Relaxed crystal structures

HgTiO3 (R-3), relaxed in r2SCAN+U:
{"group": "R-3", "cell": {"a": 5.309, "c": 15.248}, "sites": [["Hg", "6c", 0, 0, 0.3692], ["Ti", "6c", 0, 0, 0.1529], ["O", "18f", 0.3228, 0.0516, 0.2384]]}

CsTiO2 (I-42d), relaxed in r2SCAN+U:
{"group": "I-42d", "cell": {"a": 6.357, "c": 7.572}, "sites": [["Cs", "4b", 0, 0, 0.5], ["Ti", "4a", 0, 0, 0], ["O", "8d", 0.0883, 0.25, 0.125]]}

HgNiTi2O6 (R-3), relaxed in r2SCAN+U:
{"group": "R-3", "cell": {"a": 5.169, "c": 29.165}, "sites": [["Hg", "6c", 0, 0, 0.3156], ["Ni", "6c", 0, 0, 0.1754], ["Ti", "6c", 0, 0, 0.0803], ["Ti", "6c", 0, 0, 0.4315], ["O", "18f", 0.6513, 0.7176, 0.0509], ["O", "18f", 0.6827, 0.9836, 0.1262]]}

K2LiTi5O12 (P1), relaxed in r2SCAN+U:
{"group": "P1", "cell": {"a": 4.838, "b": 7.056, "c": 8.066, "alpha": 91.45, "beta": 74.41, "gamma": 84.45}, "sites": [["K", "1a", 0.9, 0.65, 0.5], ["K", "1a", 0.3593, 0.0688, 0.4855], ["Li", "1a", 0.8039, -0.136, 0.1312], ["Ti", "1a", 0.1567, 0.2084, 0.1247], ["Ti", "1a", 0.4834, 0.5522, 0.1451], ["Ti", "1a", 0.4164, 0.8524, 0.8861], ["Ti", "1a", 0.7648, 0.1803, 0.8683], ["Ti", "1a", 0.0938, 0.526, 0.8726], ["O", "1a", -0.044, 0.0334, 0.2908], ["O", "1a", 0.2403, 0.3744, 0.2751], ["O", "1a", 0.5371, 0.7051, 0.2984], ["O", "1a", 0.1816, 0.6943, 0.0648], ["O", "1a", 0.4957, 0.0345, 0.0661], ["O", "1a", 0.8356, 0.3615, 0.0715], ["O", "1a", 0.0753, 0.0326, 0.9271], ["O", "1a", 0.3959, 0.3508, 0.9288], ["O", "1a", 0.7267, 0.6794, 0.9341], ["O", "1a", 0.3143, 0.6849, 0.7291], ["O", "1a", 0.6717, -0.0004, 0.7286], ["O", "1a", -0.011, 0.3458, 0.7289]]}

LiBa2Ti5O13 (Cm), relaxed in r2SCAN+U:
{"group": "Cm", "cell": {"a": 15.425, "b": 3.908, "c": 9.157, "beta": 99.1}, "sites": [["Ba", "2a", 0.448, 0, 0.232], ["Ba", "2a", 0.5433, 0, 0.7686], ["Li", "2a", 0.1722, 0, 0.429], ["Ti", "2a", 0.1137, 0, 0.1059], ["Ti", "2a", 0.2417, 0, 0.7507], ["Ti", "2a", 0.8795, 0, 0.9063], ["Ti", "2a", 0.8276, 0, 0.5493], ["Ti", "2a", 0.7538, 0, 0.232], ["O", "2a", 0.0682, 0, 0.2698], ["O", "2a", 0.1309, 0, 0.6417], ["O", "2a", 0.0007, 0, 0.9794], ["O", "2a", 0.2406, 0, 0.2041], ["O", "2a", 0.3, 0, 0.5713], ["O", "2a", 0.3646, 0, 0.8826], ["O", "2a", 0.1671, 0, 0.8933], ["O", "2a", 0.7647, 0, 0.753], ["O", "2a", 0.9248, 0, 0.6909], ["O", "2a", 0.711, 0, 0.4062], ["O", "2a", 0.8701, 0, 0.3729], ["O", "2a", 0.6359, 0, 0.1], ["O", "2a", 0.8402, 0, 0.0823]]}

FeTi5O12 (F222), relaxed in r2SCAN+U:
{"group": "F222", "cell": {"a": 5.39, "b": 16.16, "c": 9.426}, "sites": [["Fe", "4a", 0, 0, 0], ["Ti", "4c", 0.25, 0.25, 0.25], ["Ti", "8f", 0, 0.3342, 0], ["Ti", "8i", 0.25, 0.586, 0.25], ["O", "8g", 0, 0, 0.1982], ["O", "8h", 0.25, 0.25, 0.0421], ["O", "16k", 0.0002, 0.3336, 0.2108], ["O", "16k", 0.7462, 0.0839, 0.0417]]}
